Relaxed structures from a DFT study of gaseous ZrCl3(NSi2H6); name: trichloro(disilylamido)zirconium

They can include metastable forms and fragments. An ion may have rearranged or come apart. Learned potentials proposed many of the starting structures.

The neutral form of ZrCl3(NSi2H6) (3 Cl, 6 H, 1 N, 2 Si and 1 Zr atoms, singlet), relaxed in ωB97X-D3(BJ):
13
pbc="F F F"
Zr -1.102 0.631 1.242
Cl -2.264 -1.117 2.282
Cl -2.625 1.915 0.035
Cl 0.079 2.04 2.693
Si 1.24 -1.011 0.569
N 0.071 -0.036 -0.236
Si 0.007 0.284 -1.943
H 0.776 -0.869 1.995
H 2.623 -0.492 0.466
H 1.186 -2.443 0.193
H 0.133 1.739 -2.196
H -1.269 -0.212 -2.511
H 1.144 -0.428 -2.587

The cation of ZrCl3(NSi2H6) (3 Cl, 6 H, 1 N, 2 Si and 1 Zr atoms, charge +1, doublet), relaxed in ωB97X-D3(BJ):
13
pbc="F F F"
Zr -1.786 0.73 -0.601
Cl -2.126 -0.385 -2.57
Cl -1.426 2.981 -0.814
Cl -3.133 0.123 1.148
Si 1.581 1.034 0.3
N 0.144 -0.02 0.04
Si 0.259 -1.796 0.319
H 1.784 1.663 -1.025
H 2.695 0.171 0.736
H 1.118 1.993 1.328
H 0.657 -1.909 1.74
H -1.077 -2.352 0.025
H 1.311 -2.232 -0.626

The anion of ZrCl3(NSi2H6) (3 Cl, 6 H, 1 N, 2 Si and 1 Zr atoms, charge -1, doublet), relaxed in ωB97X-D3(BJ):
13
pbc="F F F"
Zr -1.167 0.737 1.262
Cl -2.424 -1.255 1.882
Cl -1.852 2.637 -0.098
Cl -0.641 1.795 3.386
Si 1.42 -0.849 0.537
N 0.119 -0.055 -0.206
Si -0.177 0.068 -1.878
H 1.097 -1.05 1.982
H 2.712 -0.096 0.481
H 1.701 -2.196 -0.053
H 0.377 1.313 -2.487
H -1.631 0.023 -2.198
H 0.466 -1.073 -2.61

The neutral form of ZrCl2(NSi2H6) (2 Cl, 6 H, 1 N, 2 Si and 1 Zr atoms, doublet), relaxed in ωB97X-D3(BJ):
12
pbc="F F F"
Zr -1.608 0.917 0.308
Cl -1.87 3.122 -0.494
Cl -2.828 0.213 2.188
Si 0.18 -0.18 -1.645
N 0.127 -0.136 0.057
Si 1.21 -0.756 1.249
H 0.059 -1.52 -2.26
H 1.283 0.58 -2.272
H -1.121 0.56 -1.93
H 1.278 -2.237 1.176
H 0.716 -0.348 2.585
H 2.576 -0.213 1.039

The cation of ZrCl2(NSi2H6) (2 Cl, 6 H, 1 N, 2 Si and 1 Zr atoms, charge +1, singlet), relaxed in ωB97X-D3(BJ):
12
pbc="F F F"
Zr 1.118 0.67 0.536
Cl 2.989 0.804 -0.788
Cl 0.906 1.558 2.641
Si -1.222 1.029 -0.993
N -0.508 -0.302 -0.231
Si -0.135 -1.847 0.348
H -2.448 1.555 -0.379
H -0.079 2.018 -0.519
H -1.158 1.056 -2.46
H 1.203 -1.356 1.041
H 0.298 -2.834 -0.649
H -0.964 -2.35 1.452

The anion of ZrCl2(NSi2H6) (2 Cl, 6 H, 1 N, 2 Si and 1 Zr atoms, charge -1, singlet), relaxed in ωB97X-D3(BJ):
12
pbc="F F F"
Zr -1.726 0.73 0.708
Cl -1.916 3.119 0.928
Cl -3.424 -0.882 1.266
Si 0.127 -0.218 -1.712
N 0.031 -0.003 -0.015
Si 1.238 -0.353 1.152
H -0.858 -1.183 -2.274
H 1.478 -0.787 -2.028
H 0.022 1.036 -2.508
H 0.873 -1.413 2.132
H 1.713 0.826 1.929
H 2.442 -0.871 0.423
